Relaxed structures: Fm-3m GeTe(111) on F-43m InP(111)B

4 cells of GeTe(111) on 4 of InP(111)B, with [1-10] along [10-1]; the film is strained by −1.0% and −1.0% in the plane and +1.0% along its normal. The learned potential PET-MAD placed the film on the substrate, for up to three pairs of terminations. DFT then relaxed up to 6 Å on each side of the interface, with the rest of the substrate held and the rest of the film rigid, and the same atoms of each slab alone.

The interface (28 Ge, 28 In, 28 P and 28 Te atoms), relaxed in r2SCAN+rVV10:
112
Lattice="8.3241 0 0 -4.162 7.2089 0 0 0 60.48" pbc="T T F"
In 4.173 2.575 6.787
In -2.222 5.916 6.786
In 2.248 5.921 6.785
P 0.015 0.289 6.903
P -1.818 3.456 6.902
P 1.844 3.461 6.899
P 0.013 7.205 6.971
In 0.009 0.018 9.49
In -2.058 3.595 9.49
In 2.071 3.595 9.488
In 0.01 7.208 9.581
P 2.083 1.206 10.378
P 6.259 1.204 10.379
P 0.007 4.796 10.379
P 4.169 4.805 10.36
In 2.081 1.202 12.919
In 6.243 1.202 12.919
In 0 4.806 12.919
In 4.162 4.806 12.919
P 0 2.403 13.768
P 4.162 2.403 13.768
P -2.081 6.007 13.768
P 2.081 6.007 13.768
In 0 2.403 16.317
In 4.162 2.403 16.317
In -2.081 6.007 16.317
In 2.081 6.007 16.317
P 0 0 17.167
P 4.162 0 17.167
P -2.081 3.604 17.167
P 2.081 3.604 17.167
In 0 0 19.715
In 4.162 0 19.715
In -2.081 3.604 19.715
In 2.081 3.604 19.715
P 2.081 1.202 20.565
P 6.243 1.202 20.565
P 0 4.806 20.565
P 4.162 4.806 20.565
In 2.081 1.202 23.114
In 6.243 1.202 23.114
In 0 4.806 23.114
In 4.162 4.806 23.114
P -2.077 6.005 23.932
P 0.002 2.394 23.983
P 4.155 2.407 23.964
P 2.089 6.01 23.983
In 0.061 2.187 26.542
In 4.234 2.36 26.505
In -2.122 6.029 26.467
In 2.297 6.06 26.542
P -1.993 3.574 27.317
P 2.082 3.602 27.327
P 0.068 7.145 27.317
P -4.05 7.142 27.695
Ge 3.257 0.56 29.398
Ge 5.302 4.103 29.398
In 1.351 4.022 29.7
Te -0.961 5.357 30.797
Te 5.239 1.777 30.966
Te 1.001 1.702 31.297
Te 3.185 5.484 31.298
Ge 3.2 2.953 32.672
Ge -0.873 2.93 32.938
Ge 1.183 6.492 32.938
Ge -3.077 6.577 33.239
Te 7.244 0.618 34.588
Te 1.004 4.221 34.662
Te 3.108 0.613 34.766
Te 5.18 4.203 34.766
Ge 1.048 1.791 36.431
Ge 5.21 1.791 36.431
Ge -1.033 5.396 36.431
Ge 3.129 5.396 36.431
Te -1.033 2.993 38.164
Te 3.129 2.993 38.164
Te -3.114 6.597 38.164
Te 1.048 6.597 38.164
Ge 3.129 0.59 39.898
Ge 7.291 0.59 39.898
Ge 1.048 4.194 39.898
Ge 5.21 4.194 39.898
Te 1.048 1.791 41.631
Te 5.21 1.791 41.631
Te -1.033 5.396 41.631
Te 3.129 5.396 41.631
Ge -1.033 2.993 43.364
Ge 3.129 2.993 43.364
Ge -3.114 6.597 43.364
Ge 1.048 6.597 43.364
Te 3.129 0.59 45.098
Te 7.291 0.59 45.098
Te 1.048 4.194 45.098
Te 5.21 4.194 45.098
Ge 1.048 1.791 46.831
Ge 5.21 1.791 46.831
Ge -1.033 5.396 46.831
Ge 3.129 5.396 46.831
Te -1.072 3.018 48.53
Te 1.009 6.623 48.53
Te 3.11 3.005 48.617
Te -3.133 6.609 48.617
Ge 3.182 0.556 50.096
Ge 5.263 4.161 50.096
Ge 7.317 0.577 50.585
Ge 1.074 4.181 50.585
Te 0.997 1.824 52.126
Te 3.078 5.428 52.126
Te 5.167 1.822 52.156
Te -1.077 5.426 52.156
Ge -1.043 3.001 53.538
Ge 1.038 6.605 53.538

The strained slab of Fm-3m GeTe(111) alone (28 Ge and 28 Te atoms), relaxed in r2SCAN+rVV10:
56
Lattice="8.3241 0 0 -4.162 7.2089 0 0 0 38.4" pbc="T T F"
Ge 3.19 0.545 7.399
Ge 5.272 4.149 7.399
Te 1.138 1.73 8.736
Te 5.34 1.706 8.728
Te -0.903 5.311 8.728
Te 3.219 5.335 8.736
Ge 3.152 2.97 10.268
Ge -3.091 6.575 10.268
Ge -1.007 2.971 10.762
Ge 1.074 6.575 10.763
Te 7.376 0.531 12.223
Te 1.133 4.135 12.223
Te 3.224 0.526 12.308
Te 5.305 4.13 12.308
Ge 1.122 1.739 13.995
Ge 5.284 1.739 13.995
Ge -0.959 5.343 13.995
Ge 3.203 5.343 13.995
Te -0.959 2.94 15.729
Te 3.203 2.94 15.729
Te -3.04 6.545 15.729
Te 1.122 6.545 15.729
Ge 3.203 0.537 17.462
Ge 7.365 0.537 17.462
Ge 1.122 4.142 17.462
Ge 5.284 4.142 17.462
Te 1.122 1.739 19.195
Te 5.284 1.739 19.195
Te -0.959 5.343 19.195
Te 3.203 5.343 19.195
Ge -0.959 2.94 20.929
Ge 3.203 2.94 20.929
Ge -3.04 6.545 20.929
Ge 1.122 6.545 20.929
Te 3.203 0.537 22.662
Te 7.365 0.537 22.662
Te 1.122 4.142 22.662
Te 5.284 4.142 22.662
Ge 1.122 1.739 24.396
Ge 5.284 1.739 24.396
Ge -0.959 5.343 24.396
Ge 3.203 5.343 24.396
Te -0.998 2.966 26.094
Te 1.083 6.571 26.094
Te 3.184 2.953 26.182
Te -3.059 6.557 26.182
Ge 3.257 0.504 27.66
Ge 5.338 4.109 27.66
Ge 7.391 0.524 28.149
Ge 1.148 4.129 28.149
Te 1.071 1.772 29.691
Te 5.241 1.77 29.721
Te -1.002 5.374 29.721
Te 3.152 5.376 29.691
Ge -0.969 2.948 31.102
Ge 1.113 6.553 31.102

The interface (28 Ge, 28 In, 28 P and 28 Te atoms), relaxed in r2SCAN+rVV10:
112
Lattice="8.3241 0 0 -4.162 7.2089 0 0 0 64" pbc="T T F"
P -2.079 6.01 7.724
In -2.077 3.839 9.292
In -3.952 7.098 9.298
In -0.203 7.091 9.299
P 6.247 1.202 9.881
In 2.088 3.614 10.183
P 2.087 1.191 10.473
P -0.014 4.817 10.472
P 4.189 4.822 10.473
In 6.242 1.203 12.661
In 2.081 1.203 12.998
In 0.002 4.806 12.998
In 4.161 4.806 12.999
P 0 2.403 13.758
P 4.162 2.403 13.758
P -2.081 6.007 13.758
P 2.081 6.007 13.758
In 0 2.403 16.307
In 4.162 2.403 16.307
In -2.081 6.007 16.307
In 2.081 6.007 16.307
P 0 0 17.156
P 4.162 0 17.156
P -2.081 3.604 17.156
P 2.081 3.604 17.156
In 0 0 19.705
In 4.162 0 19.705
In -2.081 3.604 19.705
In 2.081 3.604 19.705
P 2.081 1.202 20.555
P 6.243 1.202 20.555
P 0 4.806 20.555
P 4.162 4.806 20.555
In 2.081 1.202 23.103
In 6.243 1.202 23.103
In 0 4.806 23.103
In 4.162 4.806 23.103
P 0 2.403 23.953
P 4.162 2.403 23.953
P -2.081 6.007 23.953
P 2.081 6.007 23.953
In 0.033 2.426 26.495
In 4.076 2.389 26.514
In -2.086 6.026 26.507
In 2.05 5.992 26.528
P 6.216 3.585 27.22
P 8.309 0.016 27.296
P -0.02 7.201 27.416
P 2.057 3.618 27.511
In 6.208 3.418 29.723
In 0 0.165 29.831
In 4.153 0.121 29.998
In 1.997 3.488 30.177
P 4.205 4.839 30.478
P 6.27 1.188 30.914
Ge -0.161 4.798 30.871
P 2.056 1.109 30.991
Ge 4.742 4.987 32.706
Te -1.131 4.09 33.306
Te 0.671 0.24 33.761
Te 4.903 0.304 33.92
Te 2.761 3.797 33.965
Ge -1.295 6.254 35.211
Ge 2.765 6.288 35.408
Ge 4.741 2.531 35.594
Ge 0.759 2.621 35.977
Te 2.839 1.427 37.332
Te 7.001 1.431 37.403
Te 0.734 5.035 37.372
Te 4.894 5.053 37.513
Ge 0.754 0.216 39.098
Ge 4.916 0.216 39.098
Ge -1.327 3.821 39.098
Ge 2.835 3.821 39.098
Te 0.754 2.619 40.831
Te 4.916 2.619 40.831
Te -1.327 6.224 40.831
Te 2.835 6.224 40.831
Ge 2.835 1.418 42.565
Ge 6.997 1.418 42.565
Ge 0.754 5.022 42.565
Ge 4.916 5.022 42.565
Te 0.754 0.216 44.298
Te 4.916 0.216 44.298
Te -1.327 3.821 44.298
Te 2.835 3.821 44.298
Ge 0.754 2.619 46.032
Ge 4.916 2.619 46.032
Ge -1.327 6.224 46.032
Ge 2.835 6.224 46.032
Te 2.835 1.418 47.765
Te 6.997 1.418 47.765
Te 0.754 5.022 47.765
Te 4.916 5.022 47.765
Ge 0.754 0.216 49.498
Ge 4.916 0.216 49.498
Ge -1.327 3.821 49.498
Ge 2.835 3.821 49.498
Te 0.757 2.666 51.197
Te 4.919 2.666 51.197
Te -1.326 6.247 51.284
Te 2.836 6.247 51.284
Ge 0.752 4.96 52.763
Ge 4.914 4.96 52.763
Ge 2.837 1.389 53.252
Ge 6.999 1.389 53.252
Te 0.757 0.277 54.793
Te 4.919 0.277 54.793
Te -1.322 3.874 54.823
Te 2.84 3.874 54.823
Ge 0.756 2.632 56.205
Ge 4.918 2.632 56.205
